Relaxed point defects in TiGe2O6 (P-31m)

Each is one defect in a periodic cell, named by the atoms that it adds and removes. Nearby atoms may have rearranged, and its site needn't be the most stable one. Unless it was free, the lattice is the bulk crystal's, which may come from another functional.

Ti in place of one O atom (Ge16O47Ti9, charge +4), loosely relaxed in r2SCAN:
72
Lattice="9.6066 0 0 4.8033 8.3196 0 2.4017 -4.1598 8.6268" pbc="T T T"
Ti 7.22 4.131 0.01
Ti 11.951 4.398 0.007
Ti 9.819 8.191 0.017
Ti 2.438 1.451 0.109
O 4.1 1.378 1.01
O 11.152 2.822 1.029
O 6.492 -0.03 1.149
O 8.839 1.362 1.137
O 6.392 2.73 1.121
O 3.999 4.158 1.117
O 8.84 4.156 1.129
O 6.398 5.624 1.135
O 13.553 6.891 1.14
O 11.171 5.639 1.151
O 8.778 6.928 1.173
Ge 4.785 2.769 2.118
Ge 4.812 5.541 2.138
Ge 7.211 1.395 2.168
Ge 9.589 2.773 2.158
Ge 9.604 5.521 2.187
Ge 7.266 6.817 2.291
Ge 12.015 6.924 2.283
Ge 2.32 1.174 2.601
O 10.423 -1.351 3.123
O 5.614 -1.448 3.234
O 7.936 0.014 3.233
O 5.59 1.403 3.155
O 8.008 2.73 3.181
O 12.812 2.674 3.173
O 5.551 4.145 3.17
O 10.405 4.135 3.166
O 8.054 5.483 3.246
O 12.851 5.55 3.204
O 10.309 1.461 3.326
O 3.216 -0.16 3.389
Ti 4.911 0.026 4.335
Ti 7.126 4.081 4.283
Ti 12.016 4.117 4.298
Ti 9.533 -0.006 4.39
O 3.941 -1.417 5.437
O 8.747 -1.424 5.441
O 3.94 1.377 5.398
O 6.377 2.686 5.425
O 8.818 4.039 5.388
O 13.644 4.149 5.382
O 11.22 5.56 5.432
O 6.423 -0.045 5.517
O 11.19 -0.017 5.453
O 8.754 1.39 5.5
O 11.173 2.768 5.489
O 6.396 5.549 5.461
Ge 4.757 -2.836 6.104
Ge 14.366 2.731 6.334
Ge 9.585 -2.761 6.405
Ge 7.211 -1.412 6.536
Ge 11.988 -1.392 6.484
Ge 7.2 1.362 6.517
Ge 11.965 1.358 6.458
Ge 9.576 2.734 6.512
O 3.265 -2.824 7.527
O 8.027 -2.796 7.486
O 10.42 -1.459 7.51
O 5.566 -1.438 7.524
O 12.764 0.001 7.495
O 10.416 1.426 7.537
O 5.595 1.462 7.485
O 12.842 2.701 7.466
O 7.978 2.769 7.548
O 15.07 4.122 7.452
O 7.948 -0.021 7.557
O 10.287 4.191 7.575
Ti 16.486 4.05 8.536

Ti in place of one O atom (Ge16O47Ti9, charge +6), loosely relaxed in r2SCAN:
72
Lattice="9.6066 0 0 4.8033 8.3196 0 2.4017 -4.1598 8.6268" pbc="T T T"
Ti 7.21 4.113 0.071
Ti 2.421 1.296 0.3
O 4.134 1.258 1.019
O 1.626 -0.15 1.063
O 6.517 -0.012 1.062
O 8.852 1.336 1.111
O 6.377 2.716 1.11
O 11.252 2.766 1.057
O 4.026 4.07 1.128
O 8.881 4.083 1.136
O 11.101 5.566 1.08
O 13.58 6.787 1.07
O 6.446 5.572 1.166
Ge 7.242 1.406 2.115
Ge 9.728 2.615 2.147
Ge 4.838 5.454 2.123
Ge 12.002 6.892 2.064
Ge 4.75 2.671 2.165
Ge 9.657 5.303 2.285
Ge 7.043 6.977 2.359
O 10.376 6.845 3.033
O 7.898 -0.051 3.149
O 5.629 1.349 3.143
O 8.065 5.624 3.113
O 12.819 5.557 3.119
O 10.31 -1.48 3.243
O 3.254 -0.049 3.195
O 8.092 2.692 3.161
O 12.822 2.742 3.249
O 10.46 4.002 3.222
O 5.581 4.08 3.171
O 10.417 1.267 3.252
Ge 12.024 1.331 4.073
Ti 5.015 -0.11 4.259
Ti 9.364 -0.058 4.308
Ti 7.196 4.046 4.252
Ti 12.128 4.295 4.277
O 3.922 1.35 5.346
O 4.034 -1.418 5.38
O 8.785 -1.448 5.429
O 6.478 -0.031 5.448
O 11.32 0.088 5.406
O 11.302 2.622 5.426
O 6.418 2.683 5.365
O 8.913 4.069 5.357
O 13.698 4.183 5.393
O 6.515 5.567 5.397
O 11.268 5.613 5.394
O 8.821 1.37 5.47
Ge 4.834 -2.824 6.205
Ge 14.431 2.752 6.315
Ge 9.743 -2.748 6.365
Ge 12.095 -1.404 6.447
Ge 7.235 -1.369 6.516
Ge 7.247 1.379 6.484
Ge 9.636 2.736 6.464
Ge 12.006 1.346 6.744
O 10.508 -1.405 7.428
O 5.603 1.413 7.41
O 15.192 4.126 7.414
O 3.362 -2.815 7.494
O 8.161 -2.7 7.452
O 5.619 -1.513 7.517
O 12.839 -0.057 7.519
O 7.973 -0.007 7.533
O 8.039 2.735 7.47
O 12.922 2.736 7.482
O 10.462 4.188 7.468
O 10.451 1.508 7.648
Ti 7.547 -4.041 8.43
Ti 14.466 0.133 8.61
Ti 16.662 3.999 8.569

Ti in place of one O atom (Ge16O47Ti9, charge +3, atomic moments summing to 0.8 μB), loosely relaxed in r2SCAN:
72
Lattice="9.6066 0 0 4.8033 8.3196 0 2.4017 -4.1598 8.6268" pbc="T T T"
Ti 7.222 4.132 0.004
Ti 11.957 4.35 0.004
Ti 9.802 8.217 0.011
Ti 2.333 1.353 0.201
O 4.096 1.362 1.014
O 11.128 2.838 1.039
O 6.494 -0.031 1.14
O 6.397 2.727 1.118
O 4.002 4.143 1.116
O 8.83 4.158 1.129
O 6.387 5.614 1.125
O 11.169 5.617 1.142
O 13.555 6.875 1.144
O 8.837 1.369 1.154
O 8.78 6.929 1.157
Ge 4.786 2.752 2.109
Ge 4.811 5.528 2.143
Ge 7.212 1.389 2.168
Ge 9.583 2.777 2.169
Ge 9.594 5.528 2.181
Ge 7.241 6.862 2.24
Ge 12.014 6.915 2.256
Ge 2.332 1.194 2.652
O 10.413 -1.36 3.132
O 5.618 -1.446 3.218
O 7.931 0.003 3.23
O 5.594 1.398 3.154
O 8.003 2.734 3.185
O 12.824 2.693 3.189
O 5.554 4.135 3.167
O 10.39 4.143 3.172
O 8.028 5.51 3.215
O 12.847 5.547 3.201
O 10.303 1.462 3.342
O 3.224 -0.159 3.398
Ti 4.909 0.011 4.346
Ti 7.141 4.109 4.289
Ti 12.014 4.137 4.311
Ti 9.525 -0.025 4.387
O 3.953 -1.421 5.417
O 11.194 -0.009 5.445
O 3.956 1.386 5.404
O 6.384 2.695 5.422
O 8.827 4.073 5.392
O 13.64 4.153 5.387
O 6.388 5.566 5.436
O 11.225 5.565 5.422
O 8.745 -1.424 5.454
O 6.427 -0.047 5.52
O 8.757 1.39 5.494
O 11.18 2.764 5.476
Ge 4.779 -2.812 6.18
Ge 9.594 -2.766 6.417
Ge 14.382 2.746 6.358
Ge 11.996 -1.389 6.466
Ge 7.202 1.364 6.512
Ge 11.975 1.365 6.458
Ge 9.583 2.744 6.499
Ge 7.195 -1.418 6.554
O 15.103 4.14 7.441
O 3.236 -2.798 7.487
O 8.035 -2.791 7.489
O 5.541 -1.493 7.512
O 10.423 -1.445 7.501
O 12.767 0.003 7.483
O 10.418 1.423 7.527
O 5.599 1.453 7.489
O 12.844 2.709 7.467
O 7.994 2.754 7.535
O 10.308 4.187 7.54
O 7.943 -0.024 7.558
Ti 16.556 4.048 8.561

Ti in place of one O atom (Ge16O47Ti9, charge +1, atomic moments summing to 0.9 μB), loosely relaxed in r2SCAN:
72
Lattice="9.6066 0 0 4.8033 8.3196 0 2.4017 -4.1598 8.6268" pbc="T T T"
Ti 7.217 4.135 0.009
Ti 11.978 4.306 0.02
Ti 9.83 8.221 0.005
Ti 2.304 1.236 0.328
O 4.13 1.344 1.026
O 11.114 2.874 1.019
O 6.524 -0.034 1.139
O 6.415 2.711 1.12
O 4.019 4.125 1.139
O 8.831 4.161 1.12
O 6.367 5.513 1.084
O 8.889 6.902 1.086
O 8.844 1.374 1.178
O 11.186 5.588 1.152
O 13.565 6.83 1.156
Ge 7.143 7.076 1.871
Ge 4.813 2.74 2.114
Ge 7.238 1.386 2.188
Ge 9.598 2.789 2.159
Ge 4.832 5.515 2.172
Ge 9.558 5.548 2.182
Ge 12.023 6.898 2.236
Ge 2.355 1.268 2.717
O 10.393 -1.37 3.147
O 7.96 5.58 3.132
O 5.628 -1.45 3.21
O 7.937 -0.015 3.234
O 5.619 1.395 3.159
O 8.019 2.754 3.185
O 12.869 2.755 3.241
O 5.572 4.128 3.178
O 10.38 4.162 3.179
O 12.85 5.546 3.215
O 3.256 -0.132 3.372
O 10.298 1.474 3.364
Ti 7.205 4.208 4.236
Ti 4.869 -0.016 4.322
Ti 12.022 4.171 4.327
Ti 9.563 -0.088 4.358
O 3.975 -1.441 5.423
O 11.224 -0.005 5.439
O 3.976 1.398 5.406
O 6.405 2.711 5.405
O 8.852 4.098 5.388
O 13.649 4.166 5.401
O 6.405 5.58 5.433
O 11.23 5.574 5.436
O 8.762 -1.434 5.461
O 6.43 -0.059 5.516
O 8.772 1.377 5.474
O 11.199 2.763 5.471
Ge 4.798 -2.811 6.259
Ge 9.619 -2.772 6.439
Ge 14.427 2.754 6.359
Ge 12.016 -1.388 6.472
Ge 7.208 1.365 6.472
Ge 12.002 1.371 6.463
Ge 9.591 2.731 6.468
Ge 7.198 -1.413 6.56
O 15.13 4.149 7.442
O 3.264 -2.791 7.494
O 8.051 -2.778 7.491
O 10.447 -1.448 7.5
O 7.946 -0.027 7.543
O 12.779 0.005 7.471
O 5.618 1.44 7.481
O 10.433 1.42 7.512
O 8.021 2.732 7.508
O 12.875 2.711 7.458
O 10.325 4.174 7.528
O 5.555 -1.53 7.554
Ti 16.634 4.027 8.591

Ti in place of one O atom (Ge16O47Ti9, charge +5, atomic moments summing to 0.7 μB), loosely relaxed in r2SCAN:
72
Lattice="9.6066 0 0 4.8033 8.3196 0 2.4017 -4.1598 8.6268" pbc="T T T"
Ti 2.439 1.478 0.024
Ti 7.229 4.14 0.008
Ti 11.962 4.428 -0.001
Ti 9.8 8.159 0.014
O 3.982 1.359 1.125
O 8.832 1.351 1.125
O 6.38 2.713 1.108
O 11.189 2.727 1.117
O 8.855 4.14 1.13
O 3.996 4.159 1.115
O 6.399 5.616 1.135
O 13.539 6.887 1.129
O 6.468 -0.034 1.151
O 11.168 5.634 1.158
O 8.766 6.912 1.174
Ge 4.813 2.795 2.116
Ge 4.804 5.55 2.129
Ge 7.209 1.385 2.157
Ge 9.577 2.756 2.168
Ge 9.606 5.508 2.188
Ge 7.27 6.782 2.314
Ge 12.008 6.928 2.28
Ge 2.405 1.317 2.661
O 10.425 -1.346 3.097
O 5.606 -1.448 3.236
O 7.938 0.012 3.228
O 5.59 1.408 3.157
O 8.005 2.715 3.178
O 12.88 2.753 3.232
O 10.411 4.124 3.171
O 5.564 4.164 3.166
O 12.851 5.564 3.207
O 3.186 -0.128 3.316
O 10.348 1.425 3.271
O 8.07 5.474 3.266
Ti 4.932 0.03 4.331
Ti 7.108 4.07 4.286
Ti 12.011 4.167 4.318
Ti 9.527 -0.028 4.391
O 3.932 -1.395 5.418
O 8.749 -1.431 5.449
O 11.192 -0.018 5.447
O 3.938 1.369 5.398
O 6.373 2.679 5.425
O 8.816 4.012 5.368
O 13.638 4.161 5.402
O 11.21 5.581 5.436
O 6.423 -0.043 5.513
O 8.767 1.379 5.486
O 11.18 2.764 5.484
O 6.391 5.545 5.462
Ge 4.726 -2.844 6.031
Ge 14.36 2.733 6.328
Ge 9.582 -2.767 6.43
Ge 7.215 -1.406 6.541
Ge 11.976 -1.388 6.477
Ge 7.211 1.365 6.512
Ge 11.966 1.351 6.457
Ge 9.587 2.725 6.505
O 3.265 -2.816 7.499
O 7.997 -2.797 7.51
O 10.417 -1.459 7.514
O 5.568 -1.414 7.538
O 12.773 -0.013 7.509
O 10.42 1.418 7.537
O 5.596 1.46 7.482
O 12.84 2.692 7.475
O 7.986 2.766 7.537
O 15.061 4.113 7.457
O 7.949 -0.018 7.554
O 10.292 4.191 7.565
Ti 16.482 4.043 8.534

Ge in place of one O atom (Ge17O47Ti8, charge +2), loosely relaxed in r2SCAN:
72
Lattice="9.6066 0 0 4.8033 8.3196 0 2.4017 -4.1598 8.6268" pbc="T T T"
Ti 9.759 8.284 0.063
Ge 6.542 7.584 0.338
O 6.398 5.667 0.996
O 6.512 0.03 1.133
O 11.216 2.67 1.133
O 6.411 2.75 1.129
O 4.058 4.173 1.096
O 8.866 4.164 1.122
O 11.248 5.571 1.113
O 8.934 6.931 1.13
O 13.613 6.961 1.106
O 3.986 1.382 1.162
O 8.733 1.521 1.197
Ge 4.837 2.81 2.127
Ge 9.664 5.535 2.125
Ge 4.832 5.578 2.087
Ge 9.652 2.797 2.181
Ge 12.048 6.938 2.164
Ge 7.196 1.434 2.257
Ge 2.499 1.478 2.294
Ge 7.338 7.005 2.491
O 10.463 1.345 3.121
O 5.631 4.214 3.12
O 5.667 -1.428 3.193
O 10.429 -1.417 3.193
O 7.975 0.012 3.199
O 5.622 1.448 3.208
O 8.069 2.772 3.23
O 12.897 2.82 3.211
O 10.418 4.163 3.18
O 8.1 5.563 3.211
O 12.866 5.59 3.171
O 3.236 0.104 3.362
Ti 9.589 -0.043 4.315
Ti 7.176 4.125 4.326
Ti 12.034 4.228 4.304
Ti 4.904 -0.03 4.353
O 3.994 -1.425 5.437
O 8.745 -1.428 5.415
O 11.223 -0.013 5.428
O 3.983 1.383 5.433
O 8.763 1.354 5.365
O 6.404 2.715 5.42
O 11.214 2.73 5.398
O 13.639 4.145 5.362
O 8.857 4.161 5.415
O 6.386 5.571 5.401
O 6.455 -0.045 5.469
O 11.172 5.517 5.517
Ge 9.615 2.704 6.272
Ge 9.567 -2.774 6.37
Ge 12 -1.381 6.439
Ge 14.382 2.722 6.388
Ge 4.762 -2.786 6.48
Ge 7.191 -1.425 6.53
Ge 7.206 1.335 6.478
Ge 12.01 1.37 6.465
O 8.072 2.694 7.389
O 15.036 4.121 7.375
O 8.03 -2.772 7.495
O 3.172 -2.745 7.484
O 5.604 -1.464 7.53
O 10.421 -1.476 7.479
O 7.991 -0.031 7.503
O 12.769 -0.015 7.501
O 5.624 1.405 7.489
O 10.406 1.398 7.452
O 12.817 2.741 7.466
O 10.215 4.04 7.649
Ti 11.597 -3.885 8.569
Ti 4.806 0.007 8.605
Ti 9.655 -0.041 8.592

Ge in place of one O atom (Ge17O47Ti8, charge +4), loosely relaxed in r2SCAN:
72
Lattice="9.6066 0 0 4.8033 8.3196 0 2.4017 -4.1598 8.6268" pbc="T T T"
Ti 9.793 8.211 0.004
Ge 2.129 0.947 0.278
O 6.472 -0.036 1.135
O 8.818 1.347 1.122
O 6.387 2.702 1.095
O 8.866 4.121 1.108
O 4.02 4.153 1.112
O 6.398 5.616 1.113
O 11.19 5.575 1.13
O 8.778 6.916 1.141
O 13.549 6.862 1.125
O 3.859 1.348 1.155
O 11.268 2.612 1.191
Ge 9.603 2.734 2.144
Ge 4.82 2.781 2.085
Ge 4.823 5.533 2.147
Ge 7.21 1.382 2.17
Ge 9.611 5.499 2.153
Ge 7.256 6.845 2.244
Ge 12.002 6.903 2.233
Ge 2.457 1.466 2.723
O 10.427 -1.356 3.101
O 5.581 1.395 3.136
O 5.605 -1.452 3.202
O 7.939 -0.007 3.211
O 8.027 2.721 3.174
O 10.417 4.115 3.156
O 5.604 4.156 3.155
O 8.057 5.516 3.21
O 12.861 5.576 3.206
O 3.151 -0.072 3.271
O 10.375 1.397 3.252
O 12.956 2.845 3.303
Ti 4.915 -0.008 4.333
Ti 7.168 4.115 4.284
Ti 11.988 4.239 4.342
Ti 9.524 -0.052 4.384
O 3.934 -1.391 5.394
O 11.189 -0.002 5.444
O 3.932 1.375 5.401
O 6.373 2.7 5.415
O 8.847 4.125 5.396
O 13.631 4.184 5.418
O 11.215 5.613 5.433
O 8.74 -1.409 5.468
O 6.417 -0.032 5.495
O 8.763 1.402 5.456
O 11.182 2.773 5.472
O 6.391 5.562 5.462
Ge 4.776 -2.748 6.234
Ge 14.363 2.741 6.328
Ge 9.583 -2.755 6.435
Ge 11.981 -1.374 6.461
Ge 7.203 1.38 6.487
Ge 11.965 1.366 6.468
Ge 9.578 2.764 6.457
Ge 7.177 -1.395 6.588
O 15.068 4.119 7.449
O 3.264 -2.79 7.506
O 8.006 -2.777 7.528
O 5.535 -1.488 7.522
O 10.419 -1.444 7.509
O 7.947 0.004 7.546
O 12.768 -0.013 7.505
O 5.588 1.431 7.479
O 10.402 1.437 7.516
O 12.829 2.718 7.478
O 7.988 2.775 7.512
O 10.32 4.233 7.535
Ti 9.633 -0.001 8.619
Ti 14.408 0.122 8.588
Ti 16.485 4.018 8.554

Ge in place of one O atom (Ge17O47Ti8, charge +6), loosely relaxed in r2SCAN:
72
Lattice="9.6066 0 0 4.8033 8.3196 0 2.4017 -4.1598 8.6268" pbc="T T T"
Ti 7.228 4.153 0.006
Ti 9.783 8.131 0.021
O 6.452 -0.045 1.149
O 8.814 1.326 1.125
O 6.367 2.705 1.089
O 8.881 4.095 1.122
O 3.985 4.159 1.108
O 6.41 5.618 1.135
O 13.53 6.882 1.117
O 3.845 1.316 1.16
O 11.257 2.438 1.25
O 11.183 5.623 1.151
O 8.766 6.874 1.186
Ge 7.187 1.375 2.147
Ge 4.815 2.803 2.086
Ge 4.808 5.561 2.123
Ge 9.55 2.706 2.185
Ge 9.626 5.467 2.168
Ge 7.284 6.747 2.348
Ge 12.001 6.927 2.279
Ge 2.429 1.459 2.756
O 10.43 -1.345 3.08
O 5.556 1.401 3.122
O 10.445 4.075 3.135
O 5.577 4.172 3.147
O 5.595 -1.464 3.235
O 3.133 -0.08 3.231
O 7.925 0.01 3.229
O 7.982 2.697 3.179
O 12.858 5.577 3.207
O 10.351 1.385 3.28
O 12.956 2.834 3.301
O 8.101 5.452 3.279
Ti 4.936 0.028 4.316
Ti 7.092 4.063 4.282
Ti 12.019 4.217 4.333
Ti 9.51 -0.042 4.4
O 3.894 -1.361 5.373
O 3.926 1.367 5.391
O 6.365 2.676 5.411
O 8.82 4.012 5.356
O 13.639 4.191 5.415
O 11.204 5.604 5.435
O 8.743 -1.428 5.468
O 6.416 -0.035 5.506
O 11.185 -0.012 5.455
O 8.779 1.39 5.477
O 11.181 2.789 5.504
O 6.408 5.539 5.499
Ge 4.702 -2.811 5.941
Ge 14.348 2.744 6.297
Ge 9.579 -2.753 6.458
Ge 11.968 -1.367 6.484
Ge 7.226 1.374 6.487
Ge 11.958 1.356 6.458
Ge 9.586 2.744 6.511
Ge 7.208 -1.402 6.566
O 3.343 -2.801 7.52
O 7.981 -2.799 7.53
O 10.426 -1.459 7.533
O 5.54 -1.373 7.507
O 7.947 -0.002 7.55
O 12.787 -0.014 7.52
O 10.418 1.431 7.542
O 5.603 1.485 7.467
O 12.845 2.687 7.478
O 7.984 2.778 7.526
O 15.052 4.104 7.462
O 10.308 4.229 7.613
Ti 16.471 4.033 8.529
Ge 4.893 -2.649 8.567
Ti 14.403 0.308 8.579

Ge in place of one O atom (Ge17O47Ti8, charge +3, atomic moments summing to 0.9 μB), loosely relaxed in r2SCAN:
72
Lattice="9.6066 0 0 4.8033 8.3196 0 2.4017 -4.1598 8.6268" pbc="T T T"
Ti 9.775 8.222 0.021
Ge 2.05 0.924 0.287
O 6.469 -0.038 1.136
O 3.857 1.342 1.136
O 8.816 1.354 1.135
O 11.244 2.623 1.146
O 6.386 2.705 1.093
O 4.022 4.145 1.117
O 8.861 4.125 1.11
O 6.396 5.614 1.121
O 11.182 5.564 1.135
O 13.531 6.828 1.149
O 8.784 6.914 1.142
Ge 9.601 2.735 2.143
Ge 4.816 2.774 2.084
Ge 7.214 1.384 2.162
Ge 4.82 5.526 2.155
Ge 9.606 5.498 2.158
Ge 7.25 6.871 2.24
Ge 11.998 6.893 2.233
Ge 2.464 1.405 2.688
O 10.421 -1.364 3.126
O 5.584 1.399 3.129
O 5.608 -1.456 3.203
O 7.931 -0.009 3.21
O 8.024 2.724 3.174
O 5.594 4.147 3.158
O 10.411 4.11 3.154
O 8.046 5.523 3.203
O 12.854 5.564 3.215
O 3.181 -0.091 3.328
O 10.381 1.402 3.256
O 12.929 2.815 3.277
Ti 4.917 0.004 4.337
Ti 7.166 4.121 4.293
Ti 11.998 4.222 4.342
Ti 9.531 -0.05 4.365
O 3.949 -1.38 5.381
O 11.199 0.011 5.445
O 3.949 1.395 5.412
O 6.377 2.706 5.416
O 8.851 4.129 5.388
O 13.625 4.179 5.414
O 6.39 5.572 5.438
O 11.215 5.602 5.433
O 8.745 -1.417 5.471
O 6.433 -0.03 5.497
O 8.763 1.407 5.458
O 11.182 2.778 5.477
Ge 4.776 -2.737 6.233
Ge 9.59 -2.758 6.441
Ge 11.986 -1.366 6.448
Ge 14.374 2.76 6.36
Ge 7.207 1.379 6.488
Ge 11.975 1.377 6.471
Ge 9.576 2.765 6.455
Ge 7.188 -1.397 6.582
O 3.268 -2.747 7.45
O 15.077 4.143 7.439
O 8.006 -2.775 7.525
O 5.547 -1.477 7.515
O 10.424 -1.432 7.5
O 12.774 0 7.498
O 5.597 1.436 7.485
O 10.408 1.444 7.516
O 12.825 2.727 7.484
O 8.002 2.763 7.51
O 7.951 0.005 7.55
O 10.297 4.239 7.55
Ti 9.631 0.006 8.619
Ti 14.406 0.106 8.591
Ti 16.522 3.991 8.584

Ge in place of one O atom (Ge17O47Ti8, charge +5, atomic moments summing to 0.7 μB), loosely relaxed in r2SCAN:
72
Lattice="9.6066 0 0 4.8033 8.3196 0 2.4017 -4.1598 8.6268" pbc="T T T"
Ti 7.239 4.153 0.001
Ti 9.785 8.151 0.01
Ge 2.32 1.339 0.054
O 6.458 -0.038 1.142
O 8.826 1.348 1.117
O 6.378 2.707 1.095
O 8.867 4.123 1.122
O 4.004 4.158 1.106
O 6.404 5.621 1.127
O 11.179 5.608 1.145
O 13.541 6.884 1.124
O 3.852 1.354 1.174
O 11.259 2.667 1.185
O 8.764 6.902 1.17
Ge 4.824 2.806 2.099
Ge 4.812 5.552 2.129
Ge 7.205 1.382 2.151
Ge 9.585 2.733 2.163
Ge 9.616 5.492 2.178
Ge 7.273 6.779 2.315
Ge 12.004 6.923 2.263
Ge 2.461 1.437 2.69
O 10.428 -1.347 3.092
O 5.575 1.401 3.133
O 5.603 -1.452 3.221
O 7.932 0.009 3.223
O 10.383 1.387 3.226
O 8.012 2.707 3.176
O 10.424 4.107 3.161
O 5.587 4.17 3.155
O 12.86 5.576 3.203
O 3.148 -0.089 3.265
O 12.945 2.824 3.294
O 8.079 5.474 3.257
Ti 4.922 0.021 4.327
Ti 7.126 4.077 4.292
Ti 12.011 4.209 4.332
Ti 9.517 -0.047 4.396
O 3.917 -1.381 5.376
O 11.188 -0.008 5.441
O 3.936 1.373 5.399
O 6.374 2.675 5.42
O 8.832 4.062 5.373
O 13.638 4.176 5.423
O 11.223 5.605 5.424
O 8.742 -1.42 5.472
O 6.4 -0.056 5.533
O 8.769 1.387 5.472
O 11.18 2.773 5.481
O 6.391 5.549 5.467
Ge 4.75 -2.786 6.074
Ge 14.366 2.739 6.331
Ge 9.583 -2.761 6.448
Ge 11.974 -1.374 6.461
Ge 7.213 1.361 6.502
Ge 11.963 1.359 6.456
Ge 9.582 2.748 6.49
Ge 7.189 -1.419 6.587
O 3.261 -2.804 7.482
O 7.994 -2.799 7.536
O 5.493 -1.525 7.54
O 10.42 -1.449 7.515
O 12.774 -0.014 7.504
O 5.593 1.447 7.485
O 10.413 1.426 7.527
O 12.837 2.697 7.48
O 7.99 2.765 7.524
O 15.075 4.112 7.462
O 10.319 4.221 7.544
O 7.936 -0.018 7.56
Ti 16.503 4.036 8.543
Ti 14.378 0.227 8.611
